Relaxed surfaces of Zn7CdRh8Sb8 (Immm)

Miller indices refer to the conventional cell with roughly a = 8.7 Å, b = 8.5 Å, c = 12.1 Å. A slab's termination, or an adsorbate's site, needn't be the most stable one. Unless it was free, the lattice is the bulk crystal's, which may come from another functional.

A (101) slab (2 Cd, 16 Rh, 16 Sb and 14 Zn atoms), relaxed in r2SCAN+rVV10 with the first 20 atoms held:
48
Lattice="8.5115 0 0 4.2557 7.428 0 0 0 28.4763" pbc="T T F"
Rh 8.511 7.298 11.503
Rh 2.149 3.566 11.594
Rh 6.362 3.566 11.594
Sb 2.008 1.041 12.522
Sb 6.504 1.041 12.522
Sb 8.511 4.788 12.476
Sb 4.256 4.948 12.591
Rh 4.256 2.378 13.311
Zn 2.128 3.518 14.238
Zn 6.384 3.518 14.238
Zn 4.256 7.232 14.238
Cd 8.511 7.232 14.238
Rh 8.511 4.657 15.165
Sb 8.511 2.087 15.885
Sb 4.256 2.247 16.001
Sb 6.264 5.994 15.954
Sb 10.759 5.994 15.954
Rh 2.106 3.469 16.882
Rh 6.405 3.469 16.882
Rh 8.511 7.165 16.974
Cd 4.256 5.017 7.074
Zn 8.511 4.92 8.103
Rh 4.256 2.484 8.244
Sb 8.511 7.4 8.753
Sb 2.068 3.574 8.882
Sb 6.444 3.574 8.882
Sb 4.256 7.304 8.884
Rh 2.112 1.118 9.889
Rh 6.399 1.118 9.889
Rh 4.256 4.822 10.005
Zn 6.397 6.058 10.64
Zn 10.626 6.058 10.64
Zn 8.511 2.342 10.717
Zn 4.256 2.331 10.752
Zn 2.117 0.987 17.765
Zn 6.395 0.987 17.765
Zn 8.511 4.695 17.762
Zn 4.256 4.615 17.923
Rh 6.373 5.944 18.543
Rh 10.65 5.944 18.543
Rh 8.511 2.214 18.552
Sb 8.511 7.339 19.625
Sb 2.136 3.355 19.664
Sb 6.375 3.355 19.664
Sb 4.256 7.214 19.724
Rh 8.511 4.823 20.261
Zn 6.337 5.904 21.093
Zn 10.686 5.904 21.093

A (101) slab (2 Cd, 16 Rh, 16 Sb and 14 Zn atoms), relaxed in r2SCAN+rVV10 with the first 17 atoms held:
48
Lattice="8.5115 0 0 4.2557 7.428 0 0 0 27.5493" pbc="T T F"
Sb 4.256 7.133 11.549
Sb 2.248 3.386 11.595
Sb 6.264 3.386 11.595
Sb 8.511 7.293 11.664
Rh 8.511 4.723 12.384
Zn 4.256 2.149 13.311
Cd 8.511 2.149 13.311
Zn 6.384 5.863 13.311
Zn 10.639 5.863 13.311
Rh 4.256 7.002 14.238
Sb 2.248 0.911 15.027
Sb 6.264 0.911 15.027
Sb 4.256 4.432 14.958
Sb 8.511 4.592 15.074
Rh 8.511 2.082 16.047
Rh 6.362 5.815 15.955
Rh 10.661 5.815 15.955
Rh 8.511 4.703 7.406
Sb 8.511 2.186 7.882
Sb 6.343 5.951 7.929
Sb 10.68 5.951 7.929
Sb 4.256 2.196 8.134
Rh 2.157 3.439 8.994
Rh 6.355 3.439 8.994
Rh 8.511 7.188 9.043
Zn 2.04 0.913 9.693
Zn 6.471 0.913 9.693
Zn 4.256 4.805 9.68
Zn 8.511 4.682 9.849
Rh 8.511 2.204 10.612
Rh 6.398 5.916 10.706
Rh 10.625 5.916 10.706
Zn 2.168 3.303 16.818
Zn 6.344 3.303 16.818
Zn 8.511 7.065 16.848
Zn 4.256 7.036 16.871
Rh 4.256 4.549 17.64
Rh 2.125 0.838 17.675
Rh 6.386 0.838 17.675
Sb 6.401 5.767 18.641
Sb 10.622 5.767 18.641
Sb 8.511 2.149 18.69
Sb 4.256 2.092 18.955
Rh 4.256 7.086 19.543
Zn 8.511 4.586 19.552
Zn 2.122 0.837 20.254
Zn 6.389 0.837 20.254
Cd 4.256 4.576 20.627

A (011) slab (2 Cd, 16 Rh, 16 Sb and 14 Zn atoms), relaxed in r2SCAN+rVV10 with the first 20 atoms held:
48
Lattice="8.5608 0 0 -4.1503 7.4874 0 0 0 28.284" pbc="T T F"
Rh -2.008 6.225 11.518
Rh 0.127 2.546 11.558
Rh 2.246 6.142 11.558
Sb -4.137 7.479 12.404
Sb 4.263 0.077 12.502
Sb 2.357 3.654 12.518
Sb 6.41 3.722 12.502
Rh 0.11 4.978 13.255
Zn 0.058 2.487 14.142
Zn 4.338 2.487 14.142
Zn -2.017 6.231 14.142
Zn 2.263 6.231 14.142
Rh -4.145 7.484 15.029
Sb 2.267 1.253 15.782
Sb 6.32 1.32 15.766
Sb 4.414 4.898 15.782
Sb 0.102 4.982 15.88
Rh -0.011 2.429 16.726
Rh 2.281 6.32 16.726
Rh -2.027 6.237 16.766
Zn 4.294 0.014 7.347
Zn 6.48 3.724 7.347
Rh -0.039 5.065 8.138
Sb 0.198 2.5 8.733
Sb 4.327 2.494 8.685
Sb 2.32 6.103 8.733
Sb -2.199 6.338 8.835
Rh 2.261 3.711 9.858
Rh -2.062 3.829 9.884
Rh 0.062 7.434 9.884
Cd 6.555 1.182 10.431
Zn 0.119 4.972 10.649
Zn 2.179 1.249 10.672
Zn 4.375 4.976 10.672
Cd 2.257 3.713 17.57
Zn -4.129 7.475 17.592
Zn -2.056 3.747 17.7
Zn 0.136 7.469 17.7
Rh 6.439 1.25 18.349
Rh 2.171 1.175 18.471
Rh 4.436 5.019 18.471
Sb 0.098 2.51 19.457
Sb 4.318 2.499 19.508
Sb 2.262 6.185 19.457
Sb -2.083 6.27 19.579
Rh 8.431 0.076 20.102
Zn 0.067 5.003 20.187
Zn 6.332 1.313 20.903

A (100) slab (3 Cd, 24 Rh, 24 Sb and 21 Zn atoms), relaxed in r2SCAN+rVV10 with the first 24 atoms held:
72
Lattice="8.5115 0 0 0 12.0495 0 0 0 25.3277" pbc="T T F"
Rh 4.256 4.479 11.535
Rh 4.256 7.571 11.535
Sb 2.248 0 11.563
Sb 6.264 0 11.563
Zn 2.128 3.012 11.62
Zn 6.384 3.012 11.62
Zn 2.128 9.037 11.62
Zn 6.384 9.037 11.62
Rh 0 1.546 11.706
Sb 2.008 6.025 11.677
Sb 6.504 6.025 11.677
Rh 0 10.504 11.706
Zn 0 0 13.793
Zn 4.256 0 13.793
Rh 2.106 1.505 13.793
Rh 6.405 1.505 13.793
Sb 4.256 3.012 13.793
Sb 0 3.209 13.793
Zn 0 6.025 13.793
Cd 4.256 6.025 13.793
Sb 0 8.84 13.793
Sb 4.256 9.038 13.793
Rh 2.106 10.545 13.793
Rh 6.405 10.545 13.793
Sb 2.125 0 7.058
Sb 6.387 0 7.058
Sb 2.127 6.025 7.089
Sb 6.384 6.025 7.089
Rh 0 1.508 7.317
Zn 2.076 3.004 7.266
Zn 6.435 3.004 7.266
Zn 2.076 9.045 7.266
Zn 6.435 9.045 7.266
Rh 0 10.541 7.317
Rh 4.256 4.5 7.489
Rh 4.256 7.549 7.489
Zn 4.256 0 8.76
Zn 0 6.025 9.18
Sb 4.256 2.81 9.411
Sb 0 3.033 9.417
Sb 0 9.017 9.417
Sb 4.256 9.239 9.411
Cd 0 0 9.472
Rh 2.131 4.543 9.511
Rh 6.381 4.543 9.511
Zn 4.256 6.025 9.469
Rh 2.131 7.507 9.511
Rh 6.381 7.507 9.511
Rh 0 1.573 15.876
Sb 2.003 6.025 15.883
Sb 6.509 6.025 15.883
Rh 0 10.476 15.876
Sb 2.173 0 16.01
Sb 6.338 0 16.01
Zn 2.169 2.946 16.014
Zn 6.343 2.946 16.014
Rh 4.256 4.467 16.01
Rh 4.256 7.582 16.01
Zn 2.169 9.104 16.014
Zn 6.343 9.104 16.014
Zn 4.256 0 17.704
Rh 2.122 4.533 17.961
Rh 6.389 4.533 17.961
Rh 2.122 7.516 17.961
Rh 6.389 7.516 17.961
Sb 4.256 2.89 18.214
Sb 0 2.987 18.237
Sb 0 9.063 18.237
Sb 4.256 9.159 18.214
Zn 0 6.025 18.315
Zn 4.256 6.025 18.252
Cd 0 0 18.409

A (112) slab (3 Cd, 24 Rh, 24 Sb and 21 Zn atoms), relaxed in r2SCAN+rVV10 with the first 24 atoms held:
72
Lattice="8.5608 0 0 -0.1792 12.1625 0 0 0 25.2897" pbc="T T F"
Sb 2.063 5.881 11.521
Sb 6.571 5.927 11.47
Rh 0.069 1.349 11.598
Zn 2.196 2.884 11.61
Zn 6.477 2.884 11.61
Rh 4.324 4.42 11.622
Rh 4.341 7.385 11.624
Cd 2.107 8.966 11.61
Zn 6.387 8.966 11.61
Rh -0.127 10.546 11.596
Sb 6.204 12.004 11.75
Sb 2.151 12.051 11.698
Sb 4.326 2.728 13.717
Sb 0.077 2.853 13.749
Rh 6.459 4.434 13.679
Zn 0.032 5.894 13.75
Zn 4.312 5.894 13.75
Rh 6.418 7.399 13.74
Zn -0.058 11.975 13.75
Zn 4.223 11.975 13.75
Rh 2.206 4.389 13.76
Rh 2.165 7.353 13.82
Sb -0.014 8.934 13.75
Sb 4.298 9.06 13.782
Cd 6.415 2.976 7.032
Sb 2.029 12.041 7.087
Sb 6.321 12.012 7.125
Sb 6.339 6.035 7.227
Zn 2.202 2.94 7.321
Sb 2.016 5.964 7.316
Zn 2.095 8.962 7.345
Zn 6.258 8.975 7.329
Rh 0.085 1.365 7.495
Rh 4.182 4.545 7.476
Rh 4.159 7.431 7.491
Rh -0.106 10.495 7.495
Zn 8.42 5.939 9.13
Zn 4.179 12.048 9.213
Sb 4.339 2.882 9.436
Sb 0.032 3.024 9.442
Sb -0.107 8.855 9.432
Rh 2.199 1.361 9.53
Zn 4.275 5.951 9.51
Sb 4.208 9.036 9.463
Rh 2.048 10.604 9.46
Zn -0.114 12.026 9.482
Rh 6.478 1.327 9.576
Rh 6.322 10.553 9.554
Sb 2.248 11.92 15.747
Sb 6.295 11.91 15.794
Rh 0.19 1.249 15.879
Zn 2.202 2.88 15.944
Rh 4.287 4.379 15.881
Sb 6.512 5.919 15.946
Rh 4.298 7.436 15.852
Zn 6.475 8.841 15.942
Rh -0.003 10.429 15.884
Cd 6.566 2.907 15.959
Sb 2.091 5.862 15.997
Zn 2.09 8.822 15.953
Zn 0.012 5.822 17.675
Rh 2.323 1.233 17.839
Rh 2.153 10.423 17.844
Rh 6.572 1.161 17.938
Rh 6.406 10.406 17.874
Zn 4.334 5.923 18.014
Sb 0.005 8.815 18.116
Sb 0.161 2.813 18.161
Sb 4.419 2.788 18.172
Sb 4.28 8.845 18.199
Zn 0.005 11.891 18.173
Zn 4.259 11.888 18.214

A (101) slab (2 Cd, 16 Rh, 16 Sb and 14 Zn atoms), relaxed in RPBE with the first 28 atoms held:
48
Lattice="8.725 0 0 4.3625 7.6238 0 0 0 28.846" pbc="T T F"
Zn 4.363 2.41 10.807
Zn 8.725 2.41 10.807
Zn 6.544 6.221 10.807
Zn 10.906 6.221 10.807
Rh 8.725 7.502 11.618
Rh 2.208 3.658 11.707
Rh 6.517 3.658 11.707
Sb 2.086 1.087 12.642
Sb 6.639 1.087 12.642
Sb 8.725 4.915 12.613
Sb 4.363 5.05 12.71
Rh 4.363 2.44 13.464
Zn 2.181 3.614 14.423
Zn 6.544 3.614 14.423
Zn 4.363 7.426 14.423
Cd 8.725 7.426 14.423
Rh 8.725 4.789 15.382
Sb 8.725 2.179 16.136
Sb 4.363 2.313 16.233
Sb 6.448 6.142 16.205
Sb 11.002 6.142 16.205
Rh 2.155 3.571 17.139
Rh 6.57 3.571 17.139
Rh 8.725 7.35 17.228
Zn 2.181 1.007 18.04
Zn 6.544 1.007 18.04
Zn 4.363 4.819 18.04
Zn 8.725 4.819 18.04
Cd 4.363 5.081 6.854
Zn 8.725 5.046 8.189
Rh 4.363 2.535 8.261
Sb 8.725 7.614 8.836
Sb 2.156 3.663 8.963
Sb 6.569 3.663 8.963
Sb 4.363 7.477 8.999
Rh 2.167 1.147 9.955
Rh 6.558 1.147 9.955
Rh 4.363 4.959 10.067
Rh 8.725 2.276 18.848
Rh 6.543 6.096 18.858
Rh 10.907 6.096 18.858
Sb 2.165 3.464 19.928
Sb 6.56 3.464 19.928
Sb 8.725 7.487 19.91
Sb 4.363 7.402 19.988
Rh 8.725 4.939 20.611
Zn 6.5 6.055 21.507
Zn 10.95 6.055 21.507

A (101) slab with H added as an adsorbate (2 Cd, 1 H, 16 Rh, 16 Sb and 14 Zn atoms), relaxed in RPBE with the first 38 atoms held:
49
Lattice="8.725 0 0 4.3625 7.6238 0 0 0 28.846" pbc="T T F"
Cd 4.363 5.081 5.604
Zn 8.725 5.046 6.939
Rh 4.363 2.535 7.011
Sb 8.725 7.614 7.586
Sb 2.156 3.663 7.713
Sb 6.569 3.663 7.713
Sb 4.363 7.477 7.749
Rh 2.167 1.147 8.705
Rh 6.558 1.147 8.705
Rh 4.363 4.959 8.817
Zn 4.363 2.41 9.557
Zn 8.725 2.41 9.557
Zn 6.544 6.221 9.557
Zn 10.906 6.221 9.557
Rh 8.725 7.502 10.368
Rh 2.208 3.658 10.457
Rh 6.517 3.658 10.457
Sb 2.086 1.087 11.392
Sb 6.639 1.087 11.392
Sb 8.725 4.915 11.363
Sb 4.363 5.05 11.46
Rh 4.363 2.44 12.214
Zn 2.181 3.614 13.173
Zn 6.544 3.614 13.173
Zn 4.363 7.426 13.173
Cd 8.725 7.426 13.173
Rh 8.725 4.789 14.132
Sb 8.725 2.179 14.886
Sb 4.363 2.313 14.983
Sb 6.448 6.142 14.955
Sb 11.002 6.142 14.955
Rh 2.155 3.571 15.889
Rh 6.57 3.571 15.889
Rh 8.725 7.35 15.978
Zn 2.181 1.007 16.79
Zn 6.544 1.007 16.79
Zn 4.363 4.819 16.79
Zn 8.725 4.819 16.79
Rh 8.717 2.268 17.585
Rh 6.521 6.095 17.601
Rh 10.912 6.081 17.711
Sb 4.359 7.414 18.644
Sb 6.518 3.418 18.654
Sb 2.159 3.471 18.696
Sb 8.758 7.474 18.678
Rh 8.672 4.889 19.287
Zn 6.526 6.028 20.225
Zn 10.91 6.017 20.358
H 11.435 6.238 21.803

A (101) slab with H added as an adsorbate (2 Cd, 1 H, 16 Rh, 16 Sb and 14 Zn atoms), relaxed in RPBE with the first 38 atoms held:
49
Lattice="8.725 0 0 4.3625 7.6238 0 0 0 28.846" pbc="T T F"
Cd 4.363 5.081 5.604
Zn 8.725 5.046 6.939
Rh 4.363 2.535 7.011
Sb 8.725 7.614 7.586
Sb 2.156 3.663 7.713
Sb 6.569 3.663 7.713
Sb 4.363 7.477 7.749
Rh 2.167 1.147 8.705
Rh 6.558 1.147 8.705
Rh 4.363 4.959 8.817
Zn 4.363 2.41 9.557
Zn 8.725 2.41 9.557
Zn 6.544 6.221 9.557
Zn 10.906 6.221 9.557
Rh 8.725 7.502 10.368
Rh 2.208 3.658 10.457
Rh 6.517 3.658 10.457
Sb 2.086 1.087 11.392
Sb 6.639 1.087 11.392
Sb 8.725 4.915 11.363
Sb 4.363 5.05 11.46
Rh 4.363 2.44 12.214
Zn 2.181 3.614 13.173
Zn 6.544 3.614 13.173
Zn 4.363 7.426 13.173
Cd 8.725 7.426 13.173
Rh 8.725 4.789 14.132
Sb 8.725 2.179 14.886
Sb 4.363 2.313 14.983
Sb 6.448 6.142 14.955
Sb 11.002 6.142 14.955
Rh 2.155 3.571 15.889
Rh 6.57 3.571 15.889
Rh 8.725 7.35 15.978
Zn 2.181 1.007 16.79
Zn 6.544 1.007 16.79
Zn 4.363 4.819 16.79
Zn 8.725 4.819 16.79
Rh 8.725 2.273 17.581
Rh 6.569 6.083 17.609
Rh 10.881 6.083 17.609
Sb 8.725 7.554 18.65
Sb 2.144 3.475 18.686
Sb 6.581 3.475 18.686
Sb 4.363 7.384 18.745
Rh 8.725 4.974 19.452
Zn 6.506 6.098 20.239
Zn 10.944 6.098 20.239
H 8.725 4.141 20.824

A (101) slab with H added as an adsorbate (2 Cd, 1 H, 16 Rh, 16 Sb and 14 Zn atoms), relaxed in RPBE with the first 38 atoms held:
49
Lattice="8.725 0 0 4.3625 7.6238 0 0 0 28.846" pbc="T T F"
Zn 6.5 6.055 6.089
Zn 10.95 6.055 6.089
Rh 8.725 4.939 6.985
Sb 4.363 7.402 7.608
Sb 2.165 3.464 7.668
Sb 6.56 3.464 7.668
Sb 8.725 7.487 7.686
Rh 8.725 2.276 8.748
Rh 6.543 6.096 8.738
Rh 10.907 6.096 8.738
Zn 2.181 1.007 9.557
Zn 6.544 1.007 9.557
Zn 4.363 4.819 9.557
Zn 8.725 4.819 9.557
Rh 8.725 7.35 10.368
Rh 2.155 3.571 10.457
Rh 6.57 3.571 10.457
Sb 4.363 2.313 11.363
Sb 6.448 6.142 11.392
Sb 11.002 6.142 11.392
Sb 8.725 2.179 11.46
Rh 8.725 4.789 12.214
Zn 2.181 3.614 13.173
Zn 6.544 3.614 13.173
Zn 4.363 7.426 13.173
Cd 8.725 7.426 13.173
Rh 4.363 2.44 14.132
Sb 4.363 5.05 14.886
Sb 2.086 1.087 14.955
Sb 6.639 1.087 14.955
Sb 8.725 4.915 14.983
Rh 2.208 3.658 15.889
Rh 6.517 3.658 15.889
Rh 8.725 7.502 15.978
Zn 4.363 2.41 16.79
Zn 8.725 2.41 16.79
Zn 6.544 6.221 16.79
Zn 10.906 6.221 16.79
Rh 4.363 4.924 17.524
Rh 2.164 1.16 17.63
Rh 6.561 1.16 17.631
Sb 2.156 3.679 18.643
Sb 6.572 3.679 18.642
Sb 4.362 7.458 18.628
Sb 4.363 0.08 18.78
Zn 8.726 5.11 19.396
Rh 4.364 2.613 19.485
Cd 4.365 5.178 20.674
H 4.357 1.985 20.958
